Relaxed structures from a DFT study of C at the (10-11)[1-210] symmetric tilt grain boundary in hcp Ru

They can include metastable forms and reference structures, such as a clean host or a free molecule. Learned potentials proposed many of the starting structures, and made any amorphous part.

A periodic cell (1 C and 140 Ru atoms), relaxed in r2SCAN with the first 20 atoms held:
141
Lattice="6.7603 -4.8633 0 6.7603 4.8633 0 0 0 28.8611" pbc="T T T"
Ru 6.084 -2.667 0
Ru 8.788 -2.667 0
Ru 2.028 -0.428 0
Ru 4.732 -0.428 0
Ru 7.436 -0.428 0
Ru 10.14 -0.428 0
Ru 12.844 -0.428 0
Ru 4.732 2.196 0
Ru 7.436 2.196 0
Ru 10.14 2.196 0
Ru 7.436 -4.095 1.885
Ru 3.38 0.768 1.885
Ru 6.084 0.768 1.885
Ru 8.788 0.768 1.885
Ru 11.492 0.768 1.885
Ru 7.436 -4.095 26.977
Ru 3.38 0.768 26.977
Ru 6.084 0.768 26.977
Ru 8.788 0.768 26.977
Ru 11.492 0.768 26.977
Ru 4.73 -1.516 2.271
Ru 7.435 -1.517 2.271
Ru 10.138 -1.517 2.271
Ru 6.082 3.347 2.271
Ru 8.787 3.347 2.272
Ru 6.083 -3.003 3.964
Ru 8.788 -3.004 3.965
Ru 4.731 1.861 3.964
Ru 7.436 1.86 3.967
Ru 10.139 1.86 3.967
Ru 0.675 -0.388 4.289
Ru 3.378 -0.388 4.29
Ru 6.084 -0.386 4.286
Ru 8.787 -0.383 4.285
Ru 11.49 -0.386 4.287
Ru 4.734 -1.874 5.997
Ru 7.433 -1.869 6
Ru 10.14 -1.869 6
Ru 6.079 2.989 5.998
Ru 8.787 2.989 6.008
Ru 6.084 -4.114 6.342
Ru 4.727 0.749 6.342
Ru 7.433 0.748 6.347
Ru 10.138 0.748 6.348
Ru 2.025 0.759 6.346
Ru 6.073 -0.728 8.044
Ru 8.786 -0.744 8.043
Ru 11.499 -0.729 8.044
Ru 3.391 -0.747 8.051
Ru 7.421 4.117 8.05
Ru 4.727 -2.981 8.402
Ru 7.41 -2.974 8.384
Ru 3.4 1.89 8.383
Ru 6.082 1.883 8.403
Ru 8.785 1.884 8.401
Ru 2.025 0.409 9.955
Ru 4.735 0.384 10.124
Ru 7.416 0.375 10.117
Ru 10.154 0.375 10.116
Ru 12.834 0.384 10.125
Ru 3.375 -1.885 10.444
Ru 6.052 -1.854 10.428
Ru 8.784 -1.836 10.436
Ru 4.756 3.009 10.429
Ru 7.434 2.978 10.444
C 2.022 0.511 11.85
Ru 4.71 -3.385 12.146
Ru 8.785 1.384 12.095
Ru 6.099 1.478 12.146
Ru 7.312 -3.217 12.215
Ru 3.496 1.645 12.215
Ru 4.732 -0.809 12.569
Ru 7.419 -0.748 12.573
Ru 10.148 -0.75 12.573
Ru 6.075 4.055 12.569
Ru 2.025 -1.125 12.742
Ru 3.421 -2.257 14.54
Ru 6.096 -2.229 14.482
Ru 8.785 -2.231 14.5
Ru 0.678 0.371 14.455
Ru 3.371 0.371 14.456
Ru 6.065 0.398 14.452
Ru 8.785 0.404 14.453
Ru 11.503 0.398 14.452
Ru 4.713 2.634 14.482
Ru 7.389 2.606 14.538
Ru 7.43 -0.787 16.344
Ru 10.138 -0.787 16.344
Ru 2.023 -0.781 16.366
Ru 4.723 -0.785 16.354
Ru 6.086 4.079 16.354
Ru 4.736 -3.373 16.745
Ru 7.433 -3.37 16.726
Ru 3.377 1.493 16.727
Ru 6.075 1.49 16.746
Ru 8.785 1.498 16.747
Ru 3.378 -1.88 18.436
Ru 6.084 -1.879 18.432
Ru 8.785 -1.876 18.429
Ru 4.726 2.985 18.432
Ru 7.433 2.983 18.436
Ru 2.025 0.367 18.76
Ru 4.727 0.368 18.758
Ru 7.432 0.366 18.758
Ru 10.138 0.366 18.757
Ru 12.844 0.367 18.758
Ru 4.729 -3.005 20.47
Ru 7.434 -3.004 20.47
Ru 3.377 1.859 20.469
Ru 6.081 1.858 20.47
Ru 8.785 1.859 20.469
Ru 3.377 -0.761 20.816
Ru 6.081 -0.762 20.816
Ru 8.786 -0.762 20.815
Ru 11.491 -0.762 20.816
Ru 7.435 4.102 20.816
Ru 6.083 -4.127 22.515
Ru 2.026 0.738 22.515
Ru 4.73 0.736 22.515
Ru 7.434 0.735 22.514
Ru 10.139 0.735 22.514
Ru 4.731 -1.885 22.861
Ru 7.435 -1.885 22.86
Ru 10.139 -1.885 22.859
Ru 6.083 2.978 22.861
Ru 8.787 2.979 22.86
Ru 0.675 -0.395 24.575
Ru 3.379 -0.395 24.575
Ru 6.083 -0.395 24.575
Ru 8.788 -0.395 24.574
Ru 11.491 -0.395 24.574
Ru 6.083 -3.012 24.897
Ru 8.787 -3.011 24.896
Ru 4.731 1.851 24.897
Ru 7.435 1.851 24.896
Ru 10.139 1.851 24.896
Ru 4.731 -1.52 26.59
Ru 7.435 -1.521 26.591
Ru 10.139 -1.521 26.591
Ru 6.083 3.342 26.59
Ru 8.787 3.343 26.591

A periodic cell (1 C and 140 Ru atoms), relaxed in r2SCAN with the first 20 atoms held:
141
Lattice="6.7603 -4.8633 0 6.7603 4.8633 0 0 0 28.8611" pbc="T T T"
Ru 6.084 -2.667 0
Ru 8.788 -2.667 0
Ru 2.028 -0.428 0
Ru 4.732 -0.428 0
Ru 7.436 -0.428 0
Ru 10.14 -0.428 0
Ru 12.844 -0.428 0
Ru 4.732 2.196 0
Ru 7.436 2.196 0
Ru 10.14 2.196 0
Ru 7.436 -4.095 1.885
Ru 3.38 0.768 1.885
Ru 6.084 0.768 1.885
Ru 8.788 0.768 1.885
Ru 11.492 0.768 1.885
Ru 7.436 -4.095 26.977
Ru 3.38 0.768 26.977
Ru 6.084 0.768 26.977
Ru 8.788 0.768 26.977
Ru 11.492 0.768 26.977
Ru 4.73 -1.518 2.27
Ru 7.434 -1.519 2.271
Ru 10.139 -1.518 2.27
Ru 6.083 3.349 2.27
Ru 8.785 3.349 2.27
Ru 6.082 -3.003 3.967
Ru 8.789 -3.003 3.967
Ru 4.731 1.861 3.961
Ru 7.435 1.864 3.964
Ru 10.139 1.86 3.961
Ru 0.674 -0.378 4.282
Ru 3.379 -0.385 4.283
Ru 6.084 -0.388 4.288
Ru 8.786 -0.389 4.288
Ru 11.491 -0.385 4.282
Ru 4.73 -1.871 6.002
Ru 7.435 -1.867 6.007
Ru 10.139 -1.871 6.002
Ru 6.082 2.993 5.991
Ru 8.787 2.993 5.991
Ru 4.731 0.748 6.338
Ru 10.136 0.748 6.338
Ru 7.434 0.751 6.342
Ru 6.083 -4.116 6.354
Ru 2.025 0.748 6.355
Ru 6.076 -0.732 8.034
Ru 8.793 -0.732 8.035
Ru 3.394 -0.741 8.06
Ru 11.475 -0.741 8.06
Ru 7.434 4.115 8.06
Ru 4.737 -2.989 8.381
Ru 7.433 -3.002 8.396
Ru 3.37 1.875 8.38
Ru 6.042 1.912 8.354
Ru 8.825 1.912 8.354
Ru 7.434 0.607 9.987
Ru 2.037 0.35 10.125
Ru 4.716 0.395 10.127
Ru 10.15 0.395 10.127
Ru 12.829 0.351 10.125
Ru 5.948 -2.002 10.453
Ru 8.917 -2.002 10.452
Ru 3.369 -1.857 10.469
Ru 4.736 3.006 10.469
Ru 7.432 3.039 10.475
C 7.433 -0.959 10.971
Ru 7.434 -3.425 12.174
Ru 3.405 1.476 12.197
Ru 6.093 1.502 12.171
Ru 8.774 1.501 12.171
Ru 11.462 1.475 12.197
Ru 2.034 -0.807 12.57
Ru 4.716 -0.8 12.567
Ru 10.147 -0.799 12.567
Ru 6.07 4.057 12.57
Ru 7.432 -0.864 12.833
Ru 3.384 -2.23 14.469
Ru 6.05 -2.248 14.522
Ru 8.814 -2.247 14.523
Ru 0.672 0.388 14.462
Ru 3.378 0.379 14.47
Ru 6.049 0.407 14.478
Ru 8.815 0.407 14.479
Ru 11.485 0.379 14.47
Ru 4.72 2.633 14.468
Ru 7.432 2.625 14.467
Ru 2.019 -0.799 16.353
Ru 4.721 -0.802 16.362
Ru 7.431 -0.786 16.365
Ru 10.141 -0.801 16.362
Ru 6.083 4.065 16.353
Ru 4.725 -3.378 16.747
Ru 7.433 -3.372 16.741
Ru 3.38 1.485 16.747
Ru 6.081 1.489 16.749
Ru 8.785 1.489 16.749
Ru 3.376 -1.883 18.44
Ru 6.082 -1.884 18.434
Ru 8.782 -1.885 18.434
Ru 4.728 2.98 18.44
Ru 7.432 2.99 18.442
Ru 2.025 0.363 18.758
Ru 4.73 0.363 18.764
Ru 7.433 0.367 18.762
Ru 10.135 0.363 18.765
Ru 12.839 0.363 18.759
Ru 4.728 -3.009 20.474
Ru 7.432 -3.009 20.472
Ru 3.377 1.854 20.474
Ru 6.081 1.856 20.475
Ru 8.784 1.856 20.475
Ru 3.377 -0.765 20.821
Ru 6.081 -0.765 20.819
Ru 8.785 -0.765 20.819
Ru 11.49 -0.766 20.821
Ru 7.433 4.099 20.821
Ru 6.081 -4.129 22.517
Ru 2.025 0.734 22.517
Ru 4.729 0.734 22.517
Ru 7.434 0.734 22.518
Ru 10.138 0.734 22.517
Ru 4.732 -1.886 22.863
Ru 7.435 -1.887 22.863
Ru 10.138 -1.886 22.863
Ru 6.083 2.977 22.863
Ru 8.786 2.977 22.863
Ru 0.675 -0.396 24.577
Ru 3.379 -0.396 24.576
Ru 6.083 -0.396 24.576
Ru 8.787 -0.396 24.577
Ru 11.491 -0.396 24.576
Ru 6.083 -3.013 24.898
Ru 8.787 -3.013 24.898
Ru 7.435 1.85 24.899
Ru 10.139 1.85 24.899
Ru 4.731 1.85 24.899
Ru 4.73 -1.522 26.591
Ru 7.434 -1.521 26.592
Ru 10.139 -1.521 26.591
Ru 6.083 3.342 26.592
Ru 8.786 3.342 26.592

A periodic cell (1 C and 140 Ru atoms), relaxed in r2SCAN with the first 20 atoms held:
141
Lattice="6.7603 -4.8633 0 6.7603 4.8633 0 0 0 28.8611" pbc="T T T"
Ru 6.084 -2.667 0
Ru 8.788 -2.667 0
Ru 2.028 -0.428 0
Ru 4.732 -0.428 0
Ru 7.436 -0.428 0
Ru 10.14 -0.428 0
Ru 12.844 -0.428 0
Ru 4.732 2.196 0
Ru 7.436 2.196 0
Ru 10.14 2.196 0
Ru 7.436 -4.095 1.885
Ru 3.38 0.768 1.885
Ru 6.084 0.768 1.885
Ru 8.788 0.768 1.885
Ru 11.492 0.768 1.885
Ru 7.436 -4.095 26.977
Ru 3.38 0.768 26.977
Ru 6.084 0.768 26.977
Ru 8.788 0.768 26.977
Ru 11.492 0.768 26.977
Ru 4.73 -1.518 2.269
Ru 7.435 -1.519 2.27
Ru 10.138 -1.518 2.269
Ru 6.083 3.346 2.27
Ru 8.786 3.346 2.27
Ru 6.084 -3.008 3.964
Ru 8.787 -3.008 3.965
Ru 4.732 1.857 3.962
Ru 7.435 1.86 3.961
Ru 10.139 1.857 3.962
Ru 0.675 -0.391 4.284
Ru 3.379 -0.388 4.285
Ru 6.083 -0.387 4.283
Ru 8.787 -0.388 4.284
Ru 11.491 -0.388 4.285
Ru 4.727 -1.874 5.994
Ru 7.435 -1.865 5.998
Ru 10.142 -1.874 5.993
Ru 6.08 2.993 6.005
Ru 8.789 2.993 6.005
Ru 4.73 0.746 6.336
Ru 10.138 0.747 6.336
Ru 7.434 0.764 6.336
Ru 6.083 -4.118 6.352
Ru 2.025 0.746 6.353
Ru 6.081 -0.738 8.008
Ru 8.788 -0.738 8.008
Ru 3.377 -0.745 8.053
Ru 11.492 -0.745 8.053
Ru 7.434 4.12 8.059
Ru 4.735 -3.007 8.37
Ru 7.433 -2.995 8.389
Ru 3.372 1.856 8.37
Ru 6.085 1.872 8.402
Ru 8.781 1.871 8.402
Ru 2.028 0.361 10.132
Ru 4.694 0.419 10.127
Ru 7.433 0.403 10.119
Ru 10.172 0.42 10.127
Ru 12.838 0.362 10.132
Ru 5.921 -1.8 10.313
Ru 8.944 -1.799 10.312
Ru 3.353 -1.851 10.468
Ru 4.752 3.012 10.467
Ru 7.433 2.988 10.459
C 7.434 -1.986 11.392
Ru 4.717 -3.379 12.168
Ru 3.389 1.485 12.168
Ru 6.06 1.506 12.173
Ru 8.806 1.505 12.174
Ru 7.433 -3.607 12.281
Ru 2.061 -0.837 12.579
Ru 4.716 -0.785 12.57
Ru 10.148 -0.786 12.57
Ru 7.431 -0.596 12.645
Ru 6.042 4.027 12.579
Ru 3.388 -2.216 14.471
Ru 6.077 -2.229 14.525
Ru 8.787 -2.229 14.525
Ru 0.671 0.373 14.524
Ru 3.377 0.4 14.465
Ru 6.044 0.41 14.48
Ru 8.819 0.409 14.48
Ru 11.486 0.399 14.465
Ru 4.716 2.647 14.471
Ru 7.432 2.628 14.482
Ru 2.031 -0.799 16.354
Ru 4.726 -0.79 16.363
Ru 7.431 -0.788 16.352
Ru 10.137 -0.79 16.363
Ru 6.072 4.064 16.354
Ru 4.729 -3.365 16.74
Ru 3.376 1.498 16.74
Ru 7.433 -3.355 16.752
Ru 6.081 1.498 16.752
Ru 8.785 1.498 16.752
Ru 3.38 -1.876 18.444
Ru 6.079 -1.875 18.438
Ru 8.786 -1.875 18.438
Ru 4.725 2.987 18.444
Ru 7.432 2.994 18.445
Ru 2.027 0.369 18.76
Ru 4.729 0.37 18.765
Ru 7.432 0.376 18.76
Ru 10.136 0.369 18.765
Ru 12.838 0.369 18.76
Ru 4.728 -3.003 20.474
Ru 7.432 -3.004 20.474
Ru 3.376 1.86 20.474
Ru 6.081 1.861 20.475
Ru 8.784 1.861 20.475
Ru 3.376 -0.76 20.822
Ru 6.082 -0.759 20.821
Ru 8.785 -0.76 20.821
Ru 11.49 -0.76 20.821
Ru 7.434 4.104 20.822
Ru 6.082 -4.125 22.517
Ru 2.025 0.738 22.517
Ru 4.729 0.737 22.518
Ru 7.434 0.738 22.519
Ru 10.138 0.738 22.519
Ru 4.731 -1.882 22.864
Ru 7.435 -1.882 22.864
Ru 10.138 -1.883 22.864
Ru 6.082 2.981 22.864
Ru 8.787 2.981 22.864
Ru 0.675 -0.394 24.578
Ru 3.379 -0.393 24.577
Ru 6.083 -0.394 24.577
Ru 8.787 -0.394 24.577
Ru 11.49 -0.394 24.577
Ru 6.083 -3.011 24.899
Ru 8.787 -3.011 24.899
Ru 4.731 1.852 24.899
Ru 7.435 1.852 24.899
Ru 10.139 1.853 24.899
Ru 4.73 -1.52 26.592
Ru 7.434 -1.521 26.592
Ru 10.139 -1.52 26.592
Ru 6.082 3.343 26.592
Ru 8.786 3.343 26.592

A periodic cell (1 C and 139 Ru atoms), relaxed in r2SCAN with the first 20 atoms held:
140
Lattice="6.7603 -4.8633 0 6.7603 4.8633 0 0 0 28.8611" pbc="T T T"
Ru 6.084 -2.667 0
Ru 8.788 -2.667 0
Ru 2.028 -0.428 0
Ru 4.732 -0.428 0
Ru 7.436 -0.428 0
Ru 10.14 -0.428 0
Ru 12.844 -0.428 0
Ru 4.732 2.196 0
Ru 7.436 2.196 0
Ru 10.14 2.196 0
Ru 7.436 -4.095 1.885
Ru 3.38 0.768 1.885
Ru 6.084 0.768 1.885
Ru 8.788 0.768 1.885
Ru 11.492 0.768 1.885
Ru 7.436 -4.095 26.977
Ru 3.38 0.768 26.977
Ru 6.084 0.768 26.977
Ru 8.788 0.768 26.977
Ru 11.492 0.768 26.977
Ru 4.731 -1.517 2.276
Ru 7.434 -1.519 2.275
Ru 10.138 -1.517 2.277
Ru 6.082 3.344 2.277
Ru 8.787 3.344 2.278
Ru 6.084 -3.007 3.972
Ru 8.787 -3.007 3.972
Ru 4.732 1.855 3.975
Ru 7.435 1.854 3.978
Ru 10.139 1.855 3.975
Ru 0.675 -0.395 4.295
Ru 3.378 -0.391 4.296
Ru 6.085 -0.391 4.298
Ru 8.786 -0.391 4.298
Ru 11.492 -0.391 4.296
Ru 4.731 -1.88 6.012
Ru 7.435 -1.884 6.019
Ru 10.139 -1.881 6.012
Ru 6.082 2.985 6.014
Ru 8.787 2.985 6.015
Ru 6.081 -4.118 6.354
Ru 2.027 0.746 6.354
Ru 4.727 0.739 6.362
Ru 7.433 0.73 6.368
Ru 10.141 0.739 6.362
Ru 7.434 4.105 8.045
Ru 6.079 -0.751 8.076
Ru 8.79 -0.751 8.076
Ru 3.369 -0.746 8.076
Ru 11.499 -0.746 8.076
Ru 4.719 -2.985 8.399
Ru 7.433 -2.981 8.411
Ru 3.387 1.878 8.399
Ru 6.085 1.871 8.419
Ru 8.781 1.871 8.419
Ru 7.433 0.344 10.148
Ru 2.066 0.399 10.111
Ru 4.72 0.364 10.135
Ru 10.148 0.365 10.135
Ru 12.8 0.4 10.11
Ru 7.433 2.964 10.435
Ru 3.392 -1.897 10.454
Ru 6.095 -1.858 10.469
Ru 8.772 -1.857 10.469
Ru 4.714 2.966 10.454
C 0.673 0.007 11.501
Ru 4.714 -3.347 12.185
Ru 3.393 1.516 12.186
Ru 6.067 1.459 12.157
Ru 8.801 1.459 12.157
Ru 7.432 -0.803 12.516
Ru 2.085 -0.831 12.575
Ru 4.732 -0.803 12.559
Ru 10.133 -0.803 12.559
Ru 6.02 4.032 12.576
Ru 3.371 0.408 14.427
Ru 6.083 0.408 14.44
Ru 8.783 0.407 14.439
Ru 11.494 0.409 14.427
Ru 0.673 0.471 14.36
Ru 3.394 -2.233 14.498
Ru 6.068 -2.194 14.499
Ru 8.798 -2.194 14.499
Ru 4.711 2.631 14.496
Ru 7.432 2.641 14.465
Ru 2.004 -0.753 16.304
Ru 4.73 -0.773 16.328
Ru 7.432 -0.764 16.333
Ru 10.135 -0.773 16.328
Ru 6.101 4.11 16.304
Ru 4.73 -3.356 16.712
Ru 7.433 -3.348 16.701
Ru 3.377 1.507 16.712
Ru 6.083 1.527 16.709
Ru 8.784 1.527 16.708
Ru 3.375 -1.857 18.405
Ru 6.081 -1.862 18.41
Ru 8.786 -1.862 18.409
Ru 4.731 3.007 18.405
Ru 7.434 3.004 18.41
Ru 2.023 0.387 18.731
Ru 4.73 0.387 18.732
Ru 7.433 0.383 18.736
Ru 10.136 0.387 18.732
Ru 12.843 0.387 18.731
Ru 4.729 -2.99 20.45
Ru 3.378 1.873 20.45
Ru 7.433 -2.991 20.452
Ru 6.081 1.874 20.45
Ru 8.785 1.874 20.45
Ru 3.378 -0.747 20.795
Ru 6.082 -0.746 20.798
Ru 8.786 -0.746 20.798
Ru 11.49 -0.747 20.795
Ru 7.434 4.114 20.798
Ru 6.082 -4.116 22.5
Ru 2.027 0.747 22.5
Ru 4.731 0.746 22.5
Ru 7.434 0.746 22.5
Ru 10.138 0.746 22.5
Ru 4.73 -1.874 22.847
Ru 7.435 -1.875 22.847
Ru 10.14 -1.875 22.847
Ru 6.083 2.99 22.846
Ru 8.787 2.99 22.846
Ru 0.675 -0.388 24.566
Ru 3.379 -0.388 24.566
Ru 6.083 -0.388 24.566
Ru 8.788 -0.388 24.566
Ru 11.492 -0.388 24.566
Ru 6.083 -3.006 24.887
Ru 8.788 -3.006 24.887
Ru 4.731 1.857 24.888
Ru 7.435 1.858 24.888
Ru 10.14 1.857 24.888
Ru 4.731 -1.518 26.585
Ru 7.435 -1.518 26.585
Ru 10.139 -1.518 26.585
Ru 6.083 3.346 26.585
Ru 8.787 3.346 26.585

A periodic cell (1 C and 139 Ru atoms), relaxed in r2SCAN with the first 20 atoms held:
140
Lattice="6.7603 -4.8633 0 6.7603 4.8633 0 0 0 28.8611" pbc="T T T"
Ru 6.084 -2.667 0
Ru 8.788 -2.667 0
Ru 2.028 -0.428 0
Ru 4.732 -0.428 0
Ru 7.436 -0.428 0
Ru 10.14 -0.428 0
Ru 12.844 -0.428 0
Ru 4.732 2.196 0
Ru 7.436 2.196 0
Ru 10.14 2.196 0
Ru 7.436 -4.095 1.885
Ru 3.38 0.768 1.885
Ru 6.084 0.768 1.885
Ru 8.788 0.768 1.885
Ru 11.492 0.768 1.885
Ru 7.436 -4.095 26.977
Ru 3.38 0.768 26.977
Ru 6.084 0.768 26.977
Ru 8.788 0.768 26.977
Ru 11.492 0.768 26.977
Ru 4.73 -1.515 2.279
Ru 7.435 -1.514 2.28
Ru 10.139 -1.514 2.278
Ru 6.082 3.35 2.279
Ru 8.787 3.35 2.279
Ru 6.083 -2.997 3.976
Ru 8.789 -2.997 3.976
Ru 4.732 1.866 3.979
Ru 7.436 1.867 3.978
Ru 10.14 1.866 3.979
Ru 0.675 -0.377 4.3
Ru 3.38 -0.379 4.298
Ru 6.081 -0.378 4.297
Ru 8.79 -0.378 4.297
Ru 11.491 -0.378 4.299
Ru 4.73 -1.861 6.026
Ru 7.435 -1.857 6.016
Ru 10.141 -1.861 6.026
Ru 6.081 3.002 6.019
Ru 8.789 3.003 6.019
Ru 6.085 -4.099 6.364
Ru 2.024 0.765 6.364
Ru 4.728 0.76 6.366
Ru 7.435 0.76 6.367
Ru 10.141 0.76 6.366
Ru 3.372 -0.727 8.079
Ru 6.084 -0.727 8.06
Ru 8.786 -0.727 8.06
Ru 11.498 -0.727 8.079
Ru 7.435 4.134 8.071
Ru 4.742 -2.961 8.432
Ru 7.434 -2.98 8.418
Ru 3.366 1.903 8.433
Ru 6.087 1.888 8.414
Ru 8.781 1.889 8.414
Ru 2.011 0.418 10.144
Ru 4.735 0.4 10.14
Ru 10.134 0.399 10.14
Ru 12.858 0.418 10.144
Ru 7.434 0.423 10.163
Ru 3.369 -1.842 10.446
Ru 6.073 -1.824 10.446
Ru 8.796 -1.824 10.447
Ru 4.74 3.021 10.446
Ru 7.434 3.018 10.461
Ru 4.716 -3.34 12.148
Ru 3.393 1.524 12.148
Ru 6.089 1.543 12.128
Ru 8.781 1.543 12.129
Ru 7.435 -3.113 12.258
Ru 4.7 -0.777 12.513
Ru 10.166 -0.777 12.513
Ru 2.042 -0.747 12.538
Ru 6.064 4.114 12.539
C 7.437 -1.345 13.472
Ru 6.15 0.311 14.327
Ru 8.718 0.311 14.329
Ru 0.674 0.355 14.434
Ru 3.393 0.365 14.423
Ru 11.474 0.365 14.422
Ru 4.745 2.595 14.449
Ru 7.434 2.617 14.42
Ru 3.363 -2.269 14.451
Ru 6.035 -2.285 14.536
Ru 8.833 -2.285 14.539
Ru 2.025 -0.808 16.318
Ru 4.727 -0.793 16.319
Ru 7.432 -0.8 16.349
Ru 10.14 -0.792 16.319
Ru 6.081 4.056 16.318
Ru 4.728 -3.388 16.707
Ru 7.435 -3.405 16.727
Ru 3.382 1.475 16.708
Ru 6.08 1.471 16.657
Ru 8.788 1.471 16.658
Ru 3.374 -1.9 18.395
Ru 6.08 -1.898 18.412
Ru 8.788 -1.898 18.412
Ru 7.434 2.945 18.382
Ru 4.734 2.964 18.396
Ru 2.026 0.344 18.733
Ru 4.731 0.347 18.726
Ru 7.434 0.342 18.723
Ru 10.137 0.347 18.726
Ru 12.841 0.344 18.733
Ru 4.73 -3.023 20.445
Ru 7.434 -3.022 20.446
Ru 3.377 1.841 20.445
Ru 6.083 1.839 20.443
Ru 8.785 1.839 20.443
Ru 3.381 -0.778 20.79
Ru 6.084 -0.776 20.792
Ru 8.786 -0.776 20.792
Ru 11.489 -0.779 20.79
Ru 7.435 4.083 20.785
Ru 6.082 -4.142 22.495
Ru 2.027 0.722 22.495
Ru 4.732 0.723 22.496
Ru 7.435 0.724 22.496
Ru 10.137 0.723 22.496
Ru 4.731 -1.898 22.843
Ru 7.435 -1.898 22.843
Ru 10.14 -1.898 22.843
Ru 6.083 2.967 22.843
Ru 8.787 2.967 22.843
Ru 0.675 -0.403 24.563
Ru 3.38 -0.403 24.563
Ru 6.084 -0.403 24.563
Ru 8.788 -0.403 24.564
Ru 11.491 -0.403 24.563
Ru 6.084 -3.02 24.884
Ru 8.788 -3.02 24.884
Ru 4.731 1.844 24.885
Ru 7.436 1.844 24.886
Ru 10.14 1.844 24.886
Ru 4.731 -1.523 26.583
Ru 7.435 -1.523 26.583
Ru 10.139 -1.523 26.584
Ru 6.083 3.34 26.584
Ru 8.787 3.34 26.584

A periodic cell (1 C and 139 Ru atoms), relaxed in r2SCAN with the first 20 atoms held:
140
Lattice="6.7603 -4.8633 0 6.7603 4.8633 0 0 0 28.8611" pbc="T T T"
Ru 6.084 -2.667 0
Ru 8.788 -2.667 0
Ru 2.028 -0.428 0
Ru 4.732 -0.428 0
Ru 7.436 -0.428 0
Ru 10.14 -0.428 0
Ru 12.844 -0.428 0
Ru 4.732 2.196 0
Ru 7.436 2.196 0
Ru 10.14 2.196 0
Ru 7.436 -4.095 1.885
Ru 3.38 0.768 1.885
Ru 6.084 0.768 1.885
Ru 8.788 0.768 1.885
Ru 11.492 0.768 1.885
Ru 7.436 -4.095 26.977
Ru 3.38 0.768 26.977
Ru 6.084 0.768 26.977
Ru 8.788 0.768 26.977
Ru 11.492 0.768 26.977
Ru 4.731 -1.518 2.274
Ru 7.434 -1.517 2.275
Ru 10.138 -1.518 2.275
Ru 6.082 3.345 2.275
Ru 8.786 3.345 2.274
Ru 6.083 -3.007 3.973
Ru 8.788 -3.008 3.97
Ru 4.731 1.856 3.971
Ru 7.435 1.856 3.971
Ru 10.14 1.855 3.971
Ru 0.674 -0.39 4.292
Ru 3.379 -0.391 4.293
Ru 6.082 -0.391 4.293
Ru 8.787 -0.391 4.292
Ru 11.492 -0.39 4.293
Ru 4.73 -1.878 6.01
Ru 7.436 -1.878 6.009
Ru 10.141 -1.878 6.011
Ru 6.082 2.986 6.011
Ru 8.786 2.984 6.01
Ru 6.081 -4.121 6.358
Ru 2.026 0.742 6.355
Ru 4.731 0.741 6.358
Ru 7.434 0.744 6.357
Ru 10.139 0.743 6.355
Ru 3.376 -0.753 8.059
Ru 6.086 -0.756 8.063
Ru 8.788 -0.752 8.055
Ru 11.487 -0.748 8.058
Ru 7.438 4.111 8.056
Ru 4.727 -2.99 8.405
Ru 7.437 -2.991 8.4
Ru 3.374 1.867 8.403
Ru 6.084 1.869 8.406
Ru 8.784 1.867 8.401
Ru 2.018 0.39 10.133
Ru 4.73 0.394 10.1
Ru 7.434 0.379 10.115
Ru 10.138 0.388 10.14
Ru 12.845 0.371 10.12
Ru 6.077 -1.871 10.447
Ru 8.791 -1.86 10.442
Ru 4.728 2.991 10.446
Ru 7.44 2.996 10.441
Ru 3.372 -1.858 10.454
Ru 4.731 -3.399 12.116
Ru 7.435 -3.357 12.136
Ru 6.094 1.503 12.128
Ru 3.374 1.514 12.151
Ru 8.785 1.514 12.169
Ru 2.002 -0.772 12.539
Ru 4.735 -0.787 12.478
Ru 7.446 -0.762 12.494
Ru 6.084 4.079 12.532
Ru 10.123 -0.788 12.557
Ru 7.371 -4.408 14.431
Ru 3.336 -2.292 14.43
Ru 8.788 -2.232 14.432
C 4.94 -1.188 14.432
Ru 3.376 0.391 14.43
Ru 6.101 0.415 14.431
Ru 8.737 0.359 14.431
Ru 11.539 0.421 14.431
Ru 4.699 2.67 14.431
Ru 7.441 2.707 14.432
Ru 2.002 -0.773 16.322
Ru 10.123 -0.788 16.303
Ru 6.084 4.079 16.329
Ru 4.734 -0.785 16.385
Ru 7.445 -0.763 16.367
Ru 4.73 -3.398 16.746
Ru 7.435 -3.356 16.726
Ru 3.374 1.515 16.71
Ru 6.094 1.504 16.734
Ru 8.784 1.514 16.693
Ru 3.372 -1.858 18.407
Ru 6.077 -1.871 18.414
Ru 8.791 -1.86 18.42
Ru 4.728 2.992 18.416
Ru 7.44 2.997 18.42
Ru 2.018 0.389 18.728
Ru 7.434 0.378 18.745
Ru 10.138 0.388 18.722
Ru 12.844 0.37 18.742
Ru 4.73 0.394 18.762
Ru 4.727 -2.992 20.457
Ru 7.437 -2.992 20.462
Ru 3.374 1.867 20.458
Ru 6.084 1.867 20.456
Ru 8.784 1.866 20.46
Ru 3.376 -0.753 20.802
Ru 6.085 -0.757 20.799
Ru 8.787 -0.752 20.807
Ru 11.487 -0.748 20.804
Ru 7.438 4.11 20.806
Ru 6.081 -4.121 22.504
Ru 2.026 0.742 22.506
Ru 4.731 0.741 22.504
Ru 7.435 0.745 22.505
Ru 10.139 0.743 22.507
Ru 4.73 -1.878 22.851
Ru 7.436 -1.878 22.853
Ru 10.141 -1.877 22.851
Ru 6.083 2.987 22.851
Ru 8.786 2.985 22.852
Ru 0.675 -0.39 24.57
Ru 3.379 -0.391 24.569
Ru 6.083 -0.391 24.569
Ru 8.788 -0.391 24.57
Ru 11.492 -0.391 24.57
Ru 6.083 -3.008 24.889
Ru 8.788 -3.008 24.892
Ru 4.731 1.855 24.891
Ru 7.435 1.855 24.89
Ru 10.14 1.855 24.891
Ru 4.731 -1.519 26.587
Ru 7.435 -1.519 26.587
Ru 10.138 -1.519 26.587
Ru 6.082 3.344 26.587
Ru 8.787 3.344 26.587
